Relaxed structures: P42/mnm RuO2(100) on Pm-3m ScPt3(100)

6 cells of RuO2(100) on 5 of ScPt3(100), with [001] along [012]; the film is strained by −0.6% and −4.8% in the plane and +3.3% along its normal. The learned potential PET-MAD placed the film on the substrate, for up to three pairs of terminations. DFT then relaxed up to 6 Å on each side of the interface, with the rest of the substrate held and the rest of the film rigid, and the same atoms of each slab alone.

The interface (72 O, 45 Pt, 36 Ru and 15 Sc atoms), relaxed in r2SCAN+rVV10:
168
Lattice="3.9734 7.9469 0 -7.9469 3.9734 0 0 0 38.4" pbc="T T F"
Pt 0 1.985 6.78
Pt -5.961 3.972 6.78
Pt -1.988 3.972 6.78
Pt 1.986 3.972 6.78
Pt -3.973 5.959 6.78
Pt 0 5.959 6.78
Pt -1.988 7.945 6.78
Pt 1.986 7.945 6.78
Pt -3.973 9.932 6.78
Pt 0 9.932 6.78
Sc -7.945 3.973 8.634
Sc -3.971 3.973 8.634
Sc 0.002 3.973 8.634
Sc -3.971 7.947 8.634
Sc 0.002 7.947 8.634
Pt -1.987 1.986 8.696
Pt -5.96 5.96 8.696
Pt -1.987 5.96 8.696
Pt 1.986 5.96 8.696
Pt -1.987 9.933 8.696
Pt -3.974 1.986 10.659
Pt 0 1.986 10.659
Pt -5.961 3.972 10.659
Pt -1.987 3.973 10.659
Pt 1.986 3.972 10.659
Pt -3.974 5.959 10.659
Pt 0 5.959 10.659
Pt -1.987 7.946 10.659
Pt 1.986 7.946 10.659
Pt -3.974 9.933 10.659
Pt -2.016 1.973 12.648
Sc -0.001 3.987 12.642
Pt -5.963 5.947 12.606
Pt -1.982 5.954 12.636
Pt 1.961 5.979 12.616
Sc -3.948 7.947 12.598
Sc 3.939 7.941 12.629
Pt -1.954 9.946 12.619
Sc -3.981 3.965 12.664
Sc -0.011 7.96 12.667
Pt -5.916 7.959 14.499
Pt -3.961 9.92 14.485
Pt -0.027 2.002 14.558
Pt -2.041 3.908 14.591
Pt -5.989 3.998 14.59
Pt -3.97 5.984 14.582
Pt 0.019 6.001 14.641
Pt -1.995 7.943 14.588
Pt 1.969 7.945 14.716
Pt -0.056 9.896 14.739
Sc -0.014 3.93 16.455
Pt 2.402 5.738 16.502
Pt -1.918 5.829 16.462
Pt -2.294 9.953 16.506
Sc 0.074 0.249 16.592
Sc -4.165 4.024 16.619
Pt -5.879 6.227 16.577
Pt -2.395 1.872 16.856
Sc 0.163 7.513 17.076
O -1.666 8.242 17.962
O -3.322 5.435 18.054
O -0.851 1.01 18.176
O -4.941 3.12 18.229
O 1.505 6.245 18.237
Sc -3.715 7.61 18.202
O -0.058 3.658 18.37
Ru 1.747 4.308 18.884
Ru 3.338 7.01 18.922
Ru 0.782 1.964 18.956
Ru -1.58 6.339 19.024
Ru -0.355 9.386 19.034
Ru -3.183 3.661 19.129
O -4.365 9.086 19.548
O -6.991 4.046 19.689
O -5.538 6.644 19.78
O -0.184 7.438 19.823
O -1.688 4.649 19.991
O -2.857 2.033 20.073
O -3.011 7.056 20.135
O -1.783 9.671 20.404
O -4.369 4.4 20.487
O 2.425 7.624 20.488
O -0.285 2.337 20.6
O 0.974 5.016 20.555
Ru -5.901 3.492 21.241
Ru -4.433 6.141 21.337
Ru 0.874 6.787 21.349
Ru -3.19 8.692 21.296
Ru -1.729 1.384 21.437
Ru -0.507 4.095 21.409
O -5.949 5.216 22.2
O -0.641 5.875 22.235
O -3.357 10.456 22.169
O -1.949 3.139 22.321
O -4.659 7.856 22.264
O 0.679 8.489 22.301
O -4.685 2.877 22.692
O -3.278 5.504 22.715
O -1.986 8.164 22.706
O -0.581 0.83 22.796
O 0.664 3.536 22.789
O 1.986 6.174 22.774
Ru -3.19 3.783 23.642
Ru -0.543 9.101 23.634
Ru 0.836 1.798 23.68
Ru 2.126 4.453 23.68
Ru -1.838 6.442 23.654
Ru 3.474 7.07 23.675
O -3.05 2.071 24.614
O -7.024 4.057 24.614
O -1.726 4.72 24.614
O -5.699 6.706 24.614
O -0.401 7.369 24.614
O -4.375 9.355 24.614
O -0.403 2.407 25.009
O -4.376 4.394 25.009
O 0.922 5.056 25.009
O -3.052 7.043 25.009
O 2.246 7.705 25.009
O -1.727 9.692 25.009
Ru -1.819 1.449 25.969
Ru -5.792 3.436 25.969
Ru -0.494 4.098 25.969
Ru -4.468 6.085 25.969
Ru 0.83 6.747 25.969
Ru -3.143 8.733 25.969
O -1.936 3.163 26.89
O -5.91 5.15 26.89
O -0.612 5.812 26.89
O -4.585 7.799 26.89
O 0.713 8.461 26.89
O -3.261 10.448 26.89
O -0.612 0.848 27.363
O -4.586 2.834 27.363
O 0.712 3.496 27.363
O -3.261 5.483 27.363
O 2.037 6.145 27.363
O -1.937 8.132 27.363
Ru 0.846 1.774 28.286
Ru -3.128 3.761 28.286
Ru 2.17 4.423 28.286
Ru -1.803 6.41 28.286
Ru 3.494 7.072 28.286
Ru -0.479 9.059 28.286
O -2.986 2.034 29.206
O -6.959 4.021 29.206
O -1.661 4.683 29.206
O -5.635 6.67 29.206
O -0.337 7.332 29.206
O -4.31 9.319 29.206
O -0.313 2.352 29.732
O -4.287 4.339 29.732
O 1.011 5.001 29.732
O -2.962 6.988 29.732
O 2.336 7.65 29.732
O -1.638 9.637 29.732
Ru -1.866 1.474 30.599
Ru -5.84 3.461 30.599
Ru -0.542 4.123 30.599
Ru -4.515 6.11 30.599
Ru 0.783 6.772 30.599
Ru -3.191 8.759 30.599
O -1.695 3.044 31.616
O -5.668 5.031 31.616
O -0.37 5.693 31.616
O -4.344 7.68 31.616
O 0.954 8.342 31.616
O -3.019 10.329 31.616

The strained slab of P42/mnm RuO2(100) alone (72 O and 36 Ru atoms), relaxed in r2SCAN+rVV10:
108
Lattice="3.9734 7.9469 0 -7.9469 3.9734 0 0 0 26.88" pbc="T T F"
O -4.608 2.815 6.63
O 0.683 3.469 6.63
O -0.463 0.773 6.81
O -3.141 5.35 6.81
O 2.155 6.017 6.808
O -1.792 8.056 6.807
Ru 0.769 1.893 7.712
Ru -3.298 3.694 7.713
Ru 1.983 4.36 7.704
Ru -1.893 6.42 7.724
Ru 3.404 7.08 7.724
Ru -0.57 9.188 7.704
O -6.979 4.028 8.548
O -1.708 4.637 8.548
O -0.35 7.35 8.538
O -4.362 9.261 8.537
O -2.974 1.982 8.61
O -5.614 6.634 8.61
O -0.364 2.349 9.141
O -4.344 4.326 9.141
O 0.913 5.009 9.111
O -2.978 6.966 9.141
O 2.316 7.621 9.14
O -1.731 9.655 9.111
Ru -1.828 1.411 10.043
Ru -5.839 3.434 10.018
Ru -0.549 4.081 10.018
Ru -4.47 6.06 10.043
Ru 0.792 6.746 10.001
Ru -3.194 8.71 10.001
O -1.996 3.149 10.946
O -5.962 5.152 10.946
O -0.684 5.821 10.916
O -3.338 10.445 10.916
O -4.643 7.793 10.95
O 0.656 8.456 10.95
O -0.658 0.836 11.427
O -4.662 2.826 11.417
O 0.643 3.504 11.417
O -3.308 5.469 11.427
O 1.964 6.135 11.412
O -2.001 8.139 11.412
Ru 0.782 1.775 12.343
Ru -3.196 3.753 12.343
Ru 2.097 4.425 12.338
Ru -1.865 6.411 12.339
Ru 3.428 7.063 12.339
Ru -0.553 9.058 12.338
O -3.082 2.046 13.29
O -7.055 4.032 13.29
O -1.757 4.694 13.29
O -5.731 6.681 13.29
O -0.433 7.344 13.29
O -4.406 9.33 13.29
O -0.435 2.382 13.685
O -4.408 4.369 13.685
O 0.89 5.031 13.685
O -3.084 7.018 13.685
O 2.214 7.68 13.685
O -1.759 9.667 13.685
Ru -1.85 1.424 14.644
Ru -5.824 3.41 14.644
Ru -0.526 4.073 14.644
Ru -4.499 6.059 14.644
Ru 0.799 6.722 14.644
Ru -3.175 8.708 14.644
O -1.968 3.138 15.565
O -5.941 5.125 15.565
O -0.643 5.787 15.565
O -4.617 7.774 15.565
O 0.681 8.436 15.565
O -3.292 10.422 15.565
O -0.644 0.822 16.038
O -4.617 2.809 16.038
O 0.681 3.471 16.038
O -3.293 5.458 16.038
O 2.005 6.12 16.038
O -1.968 8.107 16.038
Ru 0.814 1.749 16.962
Ru -3.16 3.736 16.962
Ru 2.138 4.398 16.962
Ru -1.835 6.385 16.962
Ru 3.463 7.047 16.962
Ru -0.511 9.033 16.962
O -3.017 2.009 17.882
O -6.991 3.996 17.882
O -1.693 4.658 17.882
O -5.666 6.645 17.882
O -0.368 7.307 17.882
O -4.342 9.294 17.882
O -0.345 2.327 18.408
O -4.319 4.314 18.408
O 0.979 4.976 18.408
O -2.994 6.963 18.408
O 2.304 7.625 18.408
O -1.67 9.612 18.408
Ru -1.898 1.449 19.274
Ru -5.871 3.436 19.274
Ru -0.573 4.098 19.274
Ru -4.547 6.085 19.274
Ru 0.751 6.747 19.274
Ru -3.222 8.733 19.274
O -1.726 3.019 20.292
O -5.7 5.006 20.292
O -0.402 5.668 20.292
O -4.375 7.655 20.292
O 0.923 8.317 20.292
O -3.051 10.304 20.292

The interface (72 O, 45 Pt, 36 Ru and 15 Sc atoms), relaxed in r2SCAN+rVV10:
168
Lattice="3.9734 7.9469 0 -7.9469 3.9734 0 0 0 38.4" pbc="T T F"
Sc -7.946 3.972 6.676
Sc -3.973 3.972 6.676
Sc 0 3.972 6.676
Sc -3.973 7.946 6.676
Sc 0 7.946 6.676
Pt -1.989 1.986 6.751
Pt -5.963 5.959 6.751
Pt -1.989 5.959 6.751
Pt 1.984 5.959 6.751
Pt -1.989 9.933 6.751
Pt -3.973 1.986 8.696
Pt 0.001 1.986 8.696
Pt -5.961 3.974 8.696
Pt -1.987 3.974 8.696
Pt 1.986 3.974 8.696
Pt -3.973 5.96 8.696
Pt 0.001 5.96 8.696
Pt -1.987 7.948 8.696
Pt 1.986 7.948 8.696
Pt -3.973 9.933 8.696
Pt -1.987 1.988 10.694
Sc -3.975 3.972 10.692
Sc -0.002 3.972 10.692
Pt -5.96 5.961 10.694
Pt -1.987 5.961 10.694
Pt 1.987 5.961 10.694
Sc -3.975 7.946 10.692
Sc -0.002 7.946 10.692
Sc 3.971 7.946 10.692
Pt -1.987 9.935 10.694
Pt 1.992 3.988 12.645
Pt -0.014 5.962 12.646
Pt 0.008 1.988 12.662
Pt -5.95 3.971 12.683
Pt -2.002 3.967 12.676
Pt -3.974 5.943 12.677
Pt -1.992 7.928 12.654
Pt 1.987 7.949 12.65
Pt -3.964 9.936 12.665
Pt -0.011 9.927 12.677
Pt -2.001 1.967 14.619
Sc -7.909 3.992 14.628
Sc -0.008 4.001 14.636
Pt -5.959 6.039 14.636
Pt 1.984 5.984 14.613
Sc -3.963 7.915 14.649
Sc -4.008 3.966 14.688
Pt -2.01 5.918 14.682
Sc -0.005 7.9 14.672
Pt -1.973 9.866 14.651
Pt -0.046 2.086 16.532
Pt -3.909 9.924 16.548
Pt -6.111 3.968 16.621
Pt 0.009 5.905 16.569
Pt -2.018 7.938 16.58
Pt -5.901 8.022 16.602
Pt 2.135 7.962 16.554
Pt 0.067 9.877 16.567
Pt -1.979 3.882 16.672
Pt -4.226 5.935 16.668
O -3.403 4.693 18.151
O 1.913 5.1 18.371
O -1.973 7.058 18.408
O -0.641 9.904 18.448
O 0.542 2.285 18.459
O 2.846 7.828 18.46
Ru -3.061 2.909 19.131
Ru -7.286 4.445 19.106
Ru -1.809 5.238 19.126
Ru -4.449 10.057 19.115
Ru -5.826 7.228 19.159
Ru -0.471 8.048 19.216
O -5.636 5.426 19.901
O -0.265 6.207 19.94
O -4.231 8.207 19.858
O -2.821 10.728 19.945
O -1.443 3.534 20.005
O 1.059 9.012 19.981
O 1.11 3.874 20.634
O -2.952 5.868 20.59
O 2.35 6.569 20.628
O -1.582 8.526 20.634
O -0.255 1.191 20.686
O -4.201 3.256 20.662
Ru -4.478 4.988 21.417
Ru 0.861 5.642 21.434
Ru -3.127 7.634 21.401
Ru 2.155 8.329 21.439
Ru -0.399 2.964 21.494
Ru -1.741 10.262 21.486
O -4.628 6.738 22.302
O 0.67 7.385 22.33
O -3.264 9.36 22.342
O -1.924 2.099 22.385
O -5.932 4.059 22.356
O -0.608 4.72 22.363
O -1.968 7.042 22.844
O 0.73 2.397 22.895
O -3.297 4.429 22.862
O 2.029 5.074 22.858
O 3.319 7.707 22.867
O -0.601 9.692 22.887
Ru -3.124 2.686 23.774
Ru -7.107 4.648 23.778
Ru -1.813 5.325 23.755
Ru -5.768 7.314 23.775
Ru -0.486 7.962 23.772
Ru -4.457 9.959 23.76
O -1.69 3.608 24.722
O -5.663 5.595 24.722
O -0.366 6.257 24.722
O -4.339 8.244 24.722
O 0.959 8.906 24.722
O -3.015 10.893 24.722
O -0.367 1.296 25.117
O -4.341 3.282 25.117
O 0.957 3.945 25.117
O -3.016 5.931 25.117
O 2.282 6.594 25.117
O -1.692 8.58 25.117
Ru -0.459 2.986 26.076
Ru -4.432 4.973 26.076
Ru 0.866 5.635 26.076
Ru -3.107 7.622 26.076
Ru 2.19 8.284 26.076
Ru -1.783 10.271 26.076
O -1.901 2.051 26.997
O -5.874 4.038 26.997
O -0.576 4.7 26.997
O -4.55 6.687 26.997
O 0.748 7.349 26.997
O -3.225 9.336 26.997
O 0.748 2.385 27.47
O -3.225 4.372 27.47
O 2.072 5.034 27.47
O -1.901 7.021 27.47
O 3.397 7.683 27.47
O -0.577 9.669 27.47
Ru -3.092 2.649 28.393
Ru -7.066 4.636 28.393
Ru -1.768 5.298 28.393
Ru -5.741 7.285 28.393
Ru -0.443 7.947 28.393
Ru -4.417 9.934 28.393
O -1.626 3.572 29.314
O -5.599 5.558 29.314
O -0.301 6.221 29.314
O -4.275 8.207 29.314
O 1.023 8.87 29.314
O -2.95 10.856 29.314
O -0.278 1.241 29.84
O -4.251 3.228 29.84
O 1.047 3.89 29.84
O -2.927 5.877 29.84
O 2.371 6.539 29.84
O -1.602 8.525 29.84
Ru -0.506 3.011 30.706
Ru -4.479 4.998 30.706
Ru 0.819 5.66 30.706
Ru -3.155 7.647 30.706
Ru 2.143 8.309 30.706
Ru -1.83 10.296 30.706
O -1.659 1.933 31.724
O -5.632 3.919 31.724
O -0.334 4.582 31.724
O -4.308 6.568 31.724
O 0.99 7.231 31.724
O -2.983 9.217 31.724
